Relaxed point defects in MgZrO3 (R3c)

Each is one defect in a periodic cell, named by the atoms that it adds and removes. Nearby atoms may have rearranged, and its site needn't be the most stable one. Unless it was free, the lattice is the bulk crystal's, which may come from another functional.

One interstitial Se atom (Mg16O48SeZr16, charge -2), loosely relaxed in r2SCAN:
81
Lattice="-5.288 -9.1591 0 -10.576 0 0 -5.288 -3.053 -9.491" pbc="T T T"
Mg -15.934 -12.127 -9.473
Mg -10.635 -12.169 -9.42
Zr -13.222 -10.687 -8.869
Zr -15.939 -6.125 -8.863
Zr -18.608 -10.672 -8.795
Zr -10.623 -6.1 -8.787
O -7.248 -6.313 -8.144
O -15.088 -10.819 -8.007
O -17.727 -9.031 -7.997
O -12.434 -9.02 -8.01
O -14.854 -7.634 -7.993
O -12.48 -6.247 -7.989
O -15.091 -4.509 -7.976
O -9.807 -4.409 -7.995
O -12.162 -3.043 -7.994
O -6.914 -3.037 -7.997
O -9.807 -11.002 -7.823
O -9.669 -7.546 -7.843
Mg -10.583 -9.248 -7.171
Mg -7.97 -4.599 -7.218
Mg -15.898 -9.176 -7.145
Mg -13.218 -4.563 -7.126
Zr -7.991 -7.636 -6.572
Zr -13.214 -7.669 -6.512
Zr -10.58 -3.05 -6.481
Zr -5.27 -3.165 -6.37
O -6.48 -4.824 -5.942
O -16.708 -7.861 -5.698
O -11.377 -7.819 -5.675
O -13.855 -3.196 -5.739
O -16.665 -10.551 -5.616
O -11.398 -10.603 -5.573
O -14.284 -9.162 -5.619
O -8.995 -9.174 -5.646
O -13.969 -6.016 -5.621
O -8.725 -5.984 -5.637
O -11.556 -4.611 -5.64
O -8.733 -3.187 -5.623
Mg -15.888 -6.265 -4.984
Mg -10.491 -6.123 -4.83
Mg -2.665 -1.547 -4.771
Mg -7.97 -1.525 -4.713
Zr -15.922 -9.154 -4.127
Zr -10.62 -9.108 -4.147
Zr -13.095 -4.662 -4.07
Zr -7.82 -4.588 -4.148
Se -5.008 -4.127 -3.816
O -11.914 -6.263 -3.469
O -15.143 -7.467 -3.321
O -9.694 -4.712 -3.269
O -12.463 -9.264 -3.233
O -7.154 -9.317 -3.245
O -9.71 -7.54 -3.238
O -6.992 -6.172 -3.231
O -12.431 -2.899 -3.244
O -9.634 -1.476 -3.216
O -4.272 -1.356 -3.166
O -7.368 -2.787 -3.146
Mg -13.226 -7.494 -2.495
Mg -10.567 -3.078 -2.395
Mg -7.919 -7.652 -2.347
O -13.803 -5.437 -2.233
Mg -5.482 -2.653 -2.133
Zr -10.547 -6.115 -1.825
Zr -5.246 -6.013 -1.763
Zr -2.652 -1.505 -1.739
Zr -8.099 -1.429 -1.697
O -11.362 -4.438 -0.961
O -8.766 -9.008 -0.854
O -14.127 -8.9 -0.877
O -6.379 -7.611 -0.881
O -11.758 -7.508 -0.891
O -8.768 -6.245 -0.86
O -6.133 -4.344 -0.853
O -9.046 -3.02 -0.849
O -3.807 -2.925 -0.843
O -11.404 -1.645 -0.849
O -6.262 -1.534 -0.769
Mg -13.313 -4.647 -0.332
O -3.993 -6.27 -0.183
Mg -7.974 -4.557 -0.031

One interstitial Se atom (Mg16O48SeZr16), loosely relaxed in r2SCAN:
81
Lattice="-5.288 -9.1591 0 -10.576 0 0 -5.288 -3.053 -9.491" pbc="T T T"
Mg -7.983 -7.564 -9.471
Mg -15.904 -12.139 -9.287
Zr -18.525 -10.633 -9.016
Zr -15.859 -6.154 -8.859
Zr -10.626 -6.06 -8.755
Zr -13.268 -10.605 -8.733
O -12.525 -6.285 -8.072
O -15.124 -4.441 -8.092
O -14.859 -7.677 -7.983
O -9.54 -7.59 -7.953
O -7.144 -6.25 -7.978
O -6.92 -3.079 -8.023
O -17.788 -9.089 -7.861
O -12.395 -8.971 -7.937
O -9.812 -4.383 -7.915
O -15.05 -10.85 -7.841
O -9.649 -10.801 -7.846
O -12.242 -2.869 -7.817
Mg -13.259 -4.599 -7.275
Mg -15.857 -9.178 -7.05
Mg -10.568 -9.128 -7.085
Mg -7.991 -4.562 -7.071
Zr -13.223 -7.648 -6.464
Zr -7.937 -7.552 -6.453
Zr -5.373 -3.122 -6.519
Mg -18.555 -10.699 -6.162
Zr -10.634 -3.132 -6.229
O -11.668 -4.899 -5.896
O -14.079 -3.38 -5.882
O -16.636 -10.449 -5.678
O -11.33 -10.601 -5.561
O -14.258 -9.111 -5.577
O -9.007 -9.097 -5.63
O -11.395 -7.825 -5.581
O -14.13 -6.022 -5.646
O -8.747 -5.92 -5.586
O -6.375 -4.625 -5.613
O -16.722 -7.773 -5.541
O -8.725 -3.181 -5.538
Mg -13.233 -10.621 -4.709
Mg -10.563 -6.168 -4.738
Mg -5.325 -6.135 -4.694
Zr -13.224 -4.737 -4.285
Zr -10.528 -9.176 -4.076
Zr -7.896 -4.542 -4.055
Zr -16 -9.167 -4.019
O -11.577 -3.323 -4.041
Se -13.133 -2.297 -3.657
O -12.153 -6.139 -3.259
O -4.486 -4.767 -3.256
O -12.39 -9.314 -3.227
O -15.083 -7.493 -3.226
O -9.78 -7.484 -3.223
O -6.883 -6.067 -3.181
O -9.67 -4.805 -3.16
O -7.092 -2.895 -3.169
O -9.51 -1.475 -3.219
O -4.357 -1.375 -2.866
O -6.977 -9.052 -2.804
Mg -13.232 -7.655 -2.477
Mg -10.488 -3.058 -2.375
Mg -7.977 -7.494 -2.259
Mg -5.219 -3.099 -2.287
Zr -10.585 -6.093 -1.724
Zr -5.29 -6.1 -1.725
Zr -7.9 -1.52 -1.721
Zr -2.686 -1.297 -1.325
O -14.041 -8.985 -0.89
O -11.616 -7.628 -0.851
O -13.994 -6.182 -0.885
O -11.425 -4.422 -0.898
O -8.988 -3.051 -0.885
O -11.358 -1.709 -0.866
O -8.754 -6.194 -0.801
O -6.037 -4.401 -0.849
O -8.847 -8.794 -0.731
O -6.302 -7.519 -0.687
O -3.718 -2.959 -0.737
O -6.167 -1.597 -0.687
Mg -15.871 -9.165 -0.027
Mg -7.905 -4.55 -0.014

One interstitial Se atom (Mg16O48SeZr16, charge +2), loosely relaxed in r2SCAN:
81
Lattice="-5.288 -9.1591 0 -10.576 0 0 -5.288 -3.053 -9.491" pbc="T T T"
Zr -18.509 -10.688 -8.965
Zr -13.237 -10.587 -8.82
Zr -10.656 -6.17 -8.819
Zr -15.772 -6.145 -8.82
O -7.204 -6.095 -8.146
O -9.611 -4.454 -8.144
O -6.985 -3.191 -8.146
O -15.069 -10.847 -7.98
O -12.38 -8.962 -8.003
O -14.79 -7.698 -8.003
O -9.514 -7.629 -7.979
O -12.492 -6.242 -8.002
O -15.08 -4.427 -7.982
O -9.708 -10.855 -7.919
O -17.768 -9.067 -7.919
O -12.187 -2.981 -7.92
Mg -15.868 -9.171 -7.14
Mg -10.567 -9.159 -7.139
Mg -13.228 -4.573 -7.142
Mg -7.932 -4.58 -6.926
Zr -13.221 -7.635 -6.49
Zr -7.953 -7.58 -6.483
Zr -10.521 -3.067 -6.483
Zr -5.325 -3.097 -6.484
Mg -18.507 -10.685 -5.776
O -11.395 -10.545 -5.698
O -14.232 -9.183 -5.652
O -16.654 -7.76 -5.7
O -11.373 -7.739 -5.651
O -14.057 -5.982 -5.65
O -11.612 -4.6 -5.7
O -16.577 -10.554 -5.648
O -9.012 -9.081 -5.647
O -8.732 -5.933 -5.603
O -6.362 -4.597 -5.602
O -14.07 -3.266 -5.649
O -8.704 -3.212 -5.602
Mg -10.567 -6.079 -4.747
Mg -5.32 -6.117 -4.747
Mg -7.911 -1.549 -4.748
Zr -13.256 -4.695 -4.151
Zr -15.753 -9.136 -4.148
Zr -10.655 -9.075 -4.147
Zr -7.934 -4.58 -4.017
O -12.473 -9.3 -3.277
O -15.038 -7.445 -3.279
O -12.151 -6.154 -3.28
O -6.94 -9.036 -3.192
O -9.765 -7.492 -3.245
O -6.881 -6.099 -3.209
O -9.775 -4.731 -3.21
O -4.494 -4.711 -3.244
O -12.284 -3.206 -3.2
O -7.143 -2.912 -3.208
O -9.536 -1.538 -3.245
O -4.57 -1.499 -3.186
Se -2.647 -1.531 -3.163
Mg -13.221 -7.633 -2.413
Mg -7.953 -7.615 -2.294
Mg -5.3 -3.087 -2.29
Mg -10.548 -3.044 -2.294
Zr -10.582 -6.098 -1.743
Zr -5.294 -6.119 -1.743
Zr -7.922 -1.526 -1.743
O -14.019 -9.007 -0.896
O -11.633 -7.636 -0.896
O -14.012 -6.258 -0.896
O -8.734 -6.247 -0.854
O -6.088 -4.439 -0.856
O -8.978 -3.054 -0.856
O -8.755 -8.931 -0.808
O -6.314 -7.589 -0.785
O -11.35 -4.479 -0.784
O -3.755 -3.12 -0.806
O -11.289 -1.693 -0.809
O -6.139 -1.675 -0.782
Zr -2.645 -1.528 -0.361
Mg -15.813 -9.148 -0.019
Mg -10.613 -9.121 -0.019
Mg -13.238 -4.635 -0.017
Mg -7.932 -4.58 -0.023

One interstitial Se atom (Mg16O48SeZr16, charge +4), loosely relaxed in r2SCAN:
81
Lattice="-5.288 -9.1591 0 -10.576 0 0 -5.288 -3.053 -9.491" pbc="T T T"
Zr -18.51 -10.688 -8.995
Zr -13.232 -10.575 -8.827
Zr -15.761 -6.154 -8.826
Zr -10.671 -6.176 -8.827
O -7.183 -6.087 -8.073
O -9.611 -4.48 -8.072
O -7.005 -3.18 -8.073
O -15.053 -10.851 -7.992
O -12.373 -8.959 -7.99
O -14.792 -7.707 -7.989
O -9.518 -7.613 -7.992
O -12.499 -6.236 -7.989
O -15.091 -4.439 -7.99
O -9.711 -10.87 -7.943
O -17.78 -9.066 -7.934
O -12.177 -2.974 -7.939
Mg -15.892 -9.185 -7.174
Mg -10.543 -9.175 -7.175
Mg -13.226 -4.545 -7.174
Mg -7.931 -4.581 -6.798
Zr -13.22 -7.634 -6.494
Zr -7.956 -7.565 -6.493
Zr -10.504 -3.072 -6.494
Zr -5.337 -3.105 -6.49
Mg -18.503 -10.684 -5.947
O -16.588 -10.552 -5.687
O -11.356 -10.548 -5.664
O -9.011 -9.097 -5.69
O -16.68 -7.794 -5.662
O -11.629 -4.558 -5.661
O -14.058 -3.254 -5.689
O -14.234 -9.18 -5.611
O -11.372 -7.739 -5.611
O -14.054 -5.98 -5.612
O -8.724 -5.947 -5.546
O -6.354 -4.583 -5.547
O -8.719 -3.214 -5.546
Mg -5.345 -6.141 -4.739
Mg -10.578 -6.042 -4.739
Mg -7.875 -1.56 -4.739
Zr -15.752 -9.177 -4.214
Zr -10.618 -9.056 -4.212
Zr -13.292 -4.669 -4.212
Zr -7.933 -4.58 -3.966
O -7.245 -9.299 -3.401
O -12.362 -2.815 -3.401
O -4.189 -1.625 -3.398
O -12.394 -9.321 -3.273
O -15.094 -7.505 -3.273
O -12.173 -6.074 -3.273
O -9.787 -7.503 -3.231
O -6.892 -6.144 -3.208
O -9.807 -4.7 -3.206
O -4.474 -4.724 -3.23
O -7.099 -2.899 -3.207
O -9.536 -1.513 -3.229
Se -2.643 -1.527 -2.688
Mg -13.22 -7.634 -2.458
Mg -7.974 -7.628 -2.308
Mg -5.274 -3.093 -2.307
Mg -10.55 -3.022 -2.307
Zr -10.599 -6.074 -1.742
Zr -5.306 -6.142 -1.743
Zr -7.894 -1.525 -1.742
O -14.007 -9.015 -0.916
O -11.636 -7.622 -0.917
O -14.025 -6.265 -0.914
O -8.739 -6.253 -0.857
O -6.083 -4.443 -0.857
O -8.978 -3.048 -0.857
O -8.749 -8.978 -0.8
O -6.346 -7.652 -0.844
O -11.388 -4.422 -0.84
O -3.719 -3.087 -0.798
O -11.332 -1.679 -0.797
O -6.068 -1.671 -0.84
Zr -2.646 -1.526 -0.066
Mg -15.793 -9.15 -0.019
Mg -10.622 -9.101 -0.023
Mg -13.251 -4.649 -0.022
Mg -7.933 -4.581 -0.035

One interstitial Se atom (Mg16O48SeZr16, charge +6), loosely relaxed in r2SCAN:
81
Lattice="-5.288 -9.1591 0 -10.576 0 0 -5.288 -3.053 -9.491" pbc="T T T"
Mg -13.196 -7.615 -9.484
Mg -7.965 -7.625 -9.483
Mg -10.572 -3.089 -9.483
Zr -18.426 -10.639 -8.902
Zr -13.305 -10.643 -8.899
Zr -15.864 -6.205 -8.9
Zr -10.577 -6.108 -8.663
O -9.813 -10.722 -8.114
O -14.956 -4.46 -8.118
O -6.962 -3.139 -8.112
O -15.102 -10.846 -7.989
O -17.706 -8.982 -7.989
O -14.788 -7.658 -7.99
O -12.429 -9.127 -7.88
O -9.457 -7.59 -7.917
O -12.421 -6.338 -7.916
O -7.038 -6.203 -7.878
O -9.853 -4.397 -7.917
O -12.265 -2.997 -7.88
Mg -10.537 -9.062 -7.174
Mg -13.157 -4.668 -7.174
Mg -8.038 -4.596 -7.172
Mg -15.866 -9.162 -7.116
Zr -5.288 -3.054 -7.088
Zr -13.287 -7.661 -6.458
Zr -7.879 -7.68 -6.458
Zr -10.566 -2.987 -6.458
O -16.661 -10.51 -5.595
O -14.302 -9.177 -5.594
O -9.035 -9.18 -5.584
O -11.383 -7.861 -5.596
O -16.636 -7.8 -5.593
O -14.009 -5.911 -5.584
O -8.66 -5.93 -5.596
O -11.692 -4.535 -5.596
O -8.691 -3.237 -5.582
O -6.06 -4.322 -5.395
O -3.81 -3.093 -5.395
O -6.002 -1.759 -5.393
Mg -13.293 -10.665 -4.756
Mg -18.454 -10.64 -4.758
Mg -15.851 -6.184 -4.756
Mg -10.579 -6.109 -4.791
Se -5.291 -3.058 -4.358
Zr -15.866 -9.162 -4.093
Zr -10.578 -8.989 -4.087
Zr -13.069 -4.67 -4.086
Zr -8.084 -4.671 -4.086
O -12.392 -9.37 -3.26
O -7.193 -9.356 -3.259
O -15.081 -7.419 -3.259
O -9.735 -7.418 -3.257
O -12.13 -6.185 -3.257
O -6.847 -6.053 -3.259
O -9.866 -4.726 -3.256
O -4.57 -4.361 -3.321
O -6.778 -3.028 -3.319
O -12.491 -2.908 -3.261
O -4.518 -1.783 -3.321
O -9.458 -1.554 -3.258
Mg -7.922 -7.653 -2.403
Mg -13.241 -7.639 -2.403
Mg -10.57 -3.037 -2.404
Mg -5.291 -3.058 -1.848
Zr -5.344 -6.151 -1.687
Zr -10.577 -6.109 -1.685
Zr -2.586 -1.557 -1.689
Zr -7.942 -1.463 -1.688
O -14.006 -8.97 -0.925
O -8.774 -9.047 -0.946
O -11.623 -7.655 -0.873
O -6.386 -7.65 -0.926
O -14.023 -6.204 -0.946
O -8.716 -6.243 -0.87
O -11.394 -4.431 -0.87
O -8.937 -3.079 -0.947
O -11.342 -1.711 -0.927
O -6.029 -4.491 -0.732
O -3.679 -2.981 -0.733
O -6.161 -1.7 -0.731
Mg -15.866 -9.165 -0.389

One interstitial Se atom (Mg16O48SeZr16, charge -1, atomic moments summing to 0.8 μB), loosely relaxed in r2SCAN:
81
Lattice="-5.288 -9.1591 0 -10.576 0 0 -5.288 -3.053 -9.491" pbc="T T T"
Mg -15.887 -12.183 -9.465
Mg -10.623 -12.176 -9.46
Zr -13.223 -10.682 -8.854
Zr -15.94 -6.134 -8.867
Zr -18.55 -10.719 -8.774
Zr -10.606 -6.098 -8.751
O -7.218 -6.286 -8.072
O -15.069 -10.83 -7.982
O -17.73 -9.051 -7.99
O -12.438 -9.007 -7.995
O -9.587 -7.676 -8.017
O -14.861 -7.631 -7.975
O -12.472 -6.263 -7.994
O -15.106 -4.491 -7.98
O -9.794 -4.42 -7.967
O -12.13 -3.084 -7.998
O -6.891 -3.034 -7.995
O -9.82 -10.892 -7.915
Mg -13.227 -4.583 -7.154
Mg -7.962 -4.58 -7.188
Mg -15.893 -9.178 -7.132
Mg -10.605 -9.216 -7.116
Zr -7.99 -7.648 -6.567
Zr -13.223 -7.667 -6.499
Zr -10.584 -3.052 -6.469
Zr -5.262 -3.107 -6.441
O -6.471 -4.75 -5.859
O -13.852 -3.143 -5.806
O -16.718 -7.855 -5.69
O -11.376 -7.797 -5.657
O -13.968 -5.981 -5.659
O -11.396 -10.583 -5.586
O -16.652 -10.534 -5.612
O -14.282 -9.154 -5.603
O -9.015 -9.16 -5.634
O -8.767 -6.004 -5.645
O -11.544 -4.629 -5.628
O -8.745 -3.197 -5.612
Mg -15.873 -6.259 -5.026
Mg -7.943 -10.673 -4.779
Mg -10.54 -6.149 -4.747
Mg -7.971 -1.538 -4.711
Zr -15.905 -9.149 -4.112
Zr -10.636 -9.128 -4.116
Zr -13.081 -4.611 -4.138
Zr -7.924 -4.607 -4.138
Se -5.009 -4.118 -3.862
O -15.102 -7.424 -3.327
O -12.079 -6.219 -3.32
O -9.769 -4.738 -3.266
O -12.418 -2.85 -3.292
O -12.463 -9.303 -3.209
O -7.149 -9.279 -3.246
O -9.778 -7.509 -3.234
O -7.012 -6.169 -3.221
O -7.357 -2.852 -3.173
O -9.623 -1.486 -3.216
O -4.267 -1.37 -3.157
Mg -10.594 -3.08 -2.397
Mg -13.271 -7.595 -2.331
Mg -7.965 -7.648 -2.346
O -14.1 -4.903 -2.33
Mg -5.425 -2.694 -2.094
Zr -5.314 -6.036 -1.818
Zr -10.589 -6.133 -1.749
Zr -8.072 -1.507 -1.691
Zr -2.629 -1.493 -1.745
O -8.733 -8.992 -0.856
O -11.668 -7.608 -0.855
O -6.353 -7.584 -0.867
O -11.433 -4.448 -0.938
O -9.058 -3.084 -0.861
O -11.388 -1.661 -0.862
O -14.091 -9.036 -0.823
O -8.769 -6.243 -0.848
O -6.087 -4.373 -0.848
O -3.793 -2.835 -0.767
O -14.184 -6.482 -0.683
O -6.246 -1.596 -0.744
Mg -2.796 -4.616 -0.275
Mg -7.953 -4.57 -0.014

One interstitial Se atom (Mg16O48SeZr16, charge +1, atomic moments summing to 0.8 μB), loosely relaxed in r2SCAN:
81
Lattice="-5.288 -9.1591 0 -10.576 0 0 -5.288 -3.053 -9.491" pbc="T T T"
Mg -7.975 -7.602 -9.456
Mg -15.909 -12.147 -9.297
Zr -18.528 -10.65 -9.045
Zr -15.857 -6.148 -8.842
Zr -13.267 -10.609 -8.742
Zr -10.634 -6.079 -8.743
O -15.111 -4.439 -8.055
O -14.85 -7.679 -7.982
O -9.54 -7.597 -7.951
O -12.523 -6.278 -8.046
O -7.151 -6.243 -7.985
O -6.912 -3.074 -8.019
O -17.803 -9.102 -7.87
O -12.389 -8.979 -7.941
O -9.808 -4.391 -7.928
O -15.048 -10.856 -7.848
O -9.639 -10.809 -7.839
O -12.248 -2.869 -7.816
Mg -13.25 -4.585 -7.243
Mg -15.869 -9.177 -7.086
Mg -10.565 -9.131 -7.085
Mg -7.987 -4.559 -7.061
Zr -13.218 -7.648 -6.471
Zr -7.94 -7.545 -6.451
Zr -5.369 -3.118 -6.504
Mg -18.552 -10.668 -6.239
Zr -10.627 -3.118 -6.234
O -11.664 -4.861 -5.852
O -14.061 -3.336 -5.795
O -16.639 -10.438 -5.69
O -11.327 -10.593 -5.564
O -14.256 -9.122 -5.571
O -9.008 -9.091 -5.631
O -16.71 -7.768 -5.559
O -11.4 -7.811 -5.583
O -14.105 -6.015 -5.618
O -8.744 -5.916 -5.585
O -6.371 -4.619 -5.602
O -8.723 -3.183 -5.54
Mg -13.212 -10.641 -4.71
Mg -10.557 -6.158 -4.737
Mg -5.331 -6.128 -4.704
Zr -13.228 -4.74 -4.266
Zr -15.907 -9.159 -4.08
Zr -10.544 -9.155 -4.082
Zr -7.908 -4.553 -4.051
O -11.643 -3.225 -4.005
Se -13.116 -2.102 -3.662
O -12.156 -6.128 -3.262
O -12.397 -9.31 -3.231
O -15.09 -7.481 -3.234
O -9.767 -7.479 -3.229
O -6.876 -6.09 -3.192
O -9.7 -4.784 -3.174
O -4.452 -4.716 -3.243
O -7.098 -2.899 -3.175
O -9.503 -1.481 -3.227
O -7.006 -9.202 -2.87
O -4.363 -1.351 -2.859
Mg -13.231 -7.648 -2.479
Mg -10.486 -3.054 -2.354
Mg -7.965 -7.552 -2.274
Mg -5.252 -3.079 -2.272
Zr -10.569 -6.093 -1.723
Zr -5.306 -6.097 -1.717
Zr -7.897 -1.522 -1.721
Zr -2.722 -1.368 -1.251
O -14.051 -8.996 -0.899
O -11.612 -7.635 -0.863
O -14.006 -6.197 -0.897
O -11.419 -4.429 -0.885
O -8.99 -3.043 -0.873
O -11.37 -1.714 -0.852
O -6.321 -7.572 -0.754
O -8.744 -6.207 -0.807
O -6.058 -4.413 -0.844
O -3.732 -3.023 -0.751
O -8.839 -8.825 -0.736
O -6.152 -1.618 -0.701
Mg -7.919 -4.55 -0.01
Mg -10.584 -0.019 -0.018

One interstitial Se atom (Mg16O48SeZr16, charge +3, atomic moments summing to 0.8 μB), loosely relaxed in r2SCAN:
81
Lattice="-5.288 -9.1591 0 -10.576 0 0 -5.288 -3.053 -9.491" pbc="T T T"
Zr -18.509 -10.687 -9.001
Zr -13.238 -10.58 -8.818
Zr -10.661 -6.176 -8.819
Zr -15.764 -6.145 -8.819
O -7.198 -6.091 -8.115
O -9.609 -4.462 -8.114
O -6.994 -3.189 -8.115
O -15.065 -10.851 -7.977
O -12.375 -8.959 -8.001
O -14.791 -7.703 -8.001
O -9.513 -7.622 -7.976
O -12.496 -6.238 -8
O -15.085 -4.429 -7.976
O -9.691 -10.861 -7.914
O -17.779 -9.079 -7.915
O -12.193 -2.963 -7.913
Mg -15.879 -9.174 -7.156
Mg -10.558 -9.167 -7.155
Mg -13.226 -4.561 -7.155
Mg -7.932 -4.582 -6.868
Zr -13.221 -7.634 -6.497
Zr -7.954 -7.579 -6.474
Zr -10.518 -3.066 -6.474
Zr -5.327 -3.099 -6.473
Mg -18.507 -10.688 -5.968
O -16.598 -10.556 -5.65
O -11.389 -10.541 -5.697
O -9 -9.101 -5.651
O -16.656 -7.769 -5.696
O -11.619 -4.593 -5.696
O -14.234 -9.185 -5.639
O -11.37 -7.737 -5.64
O -14.058 -5.979 -5.638
O -8.727 -5.94 -5.575
O -6.36 -4.59 -5.574
O -14.062 -3.246 -5.649
O -8.711 -3.214 -5.574
Mg -10.571 -6.061 -4.743
Mg -5.333 -6.128 -4.742
Mg -7.894 -1.555 -4.743
Zr -15.747 -9.154 -4.184
Zr -10.64 -9.061 -4.182
Zr -13.275 -4.687 -4.183
Zr -7.933 -4.58 -3.99
O -12.437 -9.31 -3.278
O -7.059 -9.107 -3.281
O -15.064 -7.474 -3.278
O -12.16 -6.117 -3.279
O -12.285 -3.071 -3.29
O -4.452 -1.564 -3.285
O -9.777 -7.499 -3.239
O -6.885 -6.118 -3.205
O -9.788 -4.72 -3.205
O -4.483 -4.718 -3.236
O -7.125 -2.905 -3.205
O -9.536 -1.523 -3.237
Se -2.645 -1.529 -2.971
Mg -13.221 -7.634 -2.441
Mg -7.966 -7.614 -2.291
Mg -5.291 -3.093 -2.29
Mg -10.542 -3.035 -2.291
Zr -10.591 -6.087 -1.742
Zr -5.3 -6.13 -1.742
Zr -7.909 -1.525 -1.742
O -14.019 -9.01 -0.909
O -11.631 -7.637 -0.909
O -14.015 -6.256 -0.908
O -8.739 -6.251 -0.855
O -6.085 -4.443 -0.855
O -8.976 -3.049 -0.855
O -8.75 -8.95 -0.799
O -6.325 -7.616 -0.803
O -11.366 -4.457 -0.803
O -3.741 -3.104 -0.798
O -11.308 -1.689 -0.799
O -6.109 -1.671 -0.803
Zr -2.645 -1.528 -0.23
Mg -15.805 -9.152 -0.013
Mg -10.613 -9.114 -0.013
Mg -13.243 -4.637 -0.013
Mg -7.933 -4.581 -0.03

One interstitial Se atom (Mg16O48SeZr16, charge +5, atomic moments summing to 0.9 μB), loosely relaxed in r2SCAN:
81
Lattice="-5.288 -9.1591 0 -10.576 0 0 -5.288 -3.053 -9.491" pbc="T T T"
Zr -7.935 -4.578 -9.472
Zr -18.51 -10.687 -8.999
Zr -13.214 -10.555 -8.831
Zr -15.756 -6.184 -8.829
Zr -10.697 -6.166 -8.83
O -7.174 -6.078 -8.064
O -9.608 -4.489 -8.063
O -7.017 -3.175 -8.063
O -15.042 -10.871 -8.016
O -12.37 -8.951 -7.99
O -14.788 -7.714 -7.988
O -9.508 -7.594 -8.018
O -12.507 -6.233 -7.99
O -15.114 -4.439 -8.018
O -9.713 -10.869 -7.946
O -17.777 -9.06 -7.942
O -12.177 -2.975 -7.942
Mg -15.893 -9.199 -7.183
Mg -10.531 -9.169 -7.183
Mg -13.238 -4.536 -7.183
Mg -7.934 -4.582 -6.759
Zr -13.22 -7.634 -6.478
Zr -7.952 -7.566 -6.492
Zr -10.508 -3.07 -6.491
Zr -5.339 -3.104 -6.491
Mg -18.506 -10.687 -5.96
O -16.592 -10.553 -5.684
O -11.346 -10.546 -5.657
O -9.007 -9.097 -5.687
O -16.682 -7.804 -5.655
O -11.636 -4.553 -5.655
O -14.062 -3.253 -5.687
O -14.23 -9.19 -5.619
O -11.365 -7.732 -5.619
O -14.066 -5.979 -5.622
O -8.719 -5.954 -5.537
O -6.352 -4.575 -5.537
O -8.729 -3.215 -5.535
Mg -5.356 -6.143 -4.741
Mg -10.574 -6.033 -4.74
Mg -7.869 -1.567 -4.739
Zr -15.74 -9.18 -4.215
Zr -10.62 -9.043 -4.214
Zr -13.302 -4.682 -4.216
Zr -7.932 -4.581 -3.955
O -7.239 -9.314 -3.35
O -12.374 -2.817 -3.359
O -4.177 -1.617 -3.354
O -12.395 -9.321 -3.276
O -15.092 -7.504 -3.277
O -12.173 -6.079 -3.278
O -9.783 -7.502 -3.227
O -6.886 -6.143 -3.204
O -9.807 -4.707 -3.203
O -4.477 -4.721 -3.225
O -7.105 -2.895 -3.202
O -9.537 -1.515 -3.224
Se -2.64 -1.532 -2.658
Mg -13.221 -7.635 -2.457
Mg -7.971 -7.612 -2.314
Mg -5.291 -3.099 -2.315
Mg -10.535 -3.034 -2.316
Zr -10.607 -6.082 -1.748
Zr -5.296 -6.144 -1.748
Zr -7.897 -1.513 -1.747
O -14.011 -9.01 -0.92
O -11.636 -7.628 -0.921
O -14.019 -6.262 -0.919
O -8.741 -6.268 -0.854
O -6.07 -4.436 -0.854
O -8.991 -3.037 -0.853
O -8.745 -9.032 -0.85
O -6.355 -7.648 -0.841
O -11.381 -4.414 -0.841
O -3.671 -3.06 -0.847
O -6.063 -1.678 -0.841
O -11.381 -1.649 -0.85
Mg -7.933 -4.582 -0.05
Mg -15.792 -9.134 -0.03
Mg -10.633 -9.107 -0.031
Mg -13.237 -4.656 -0.031
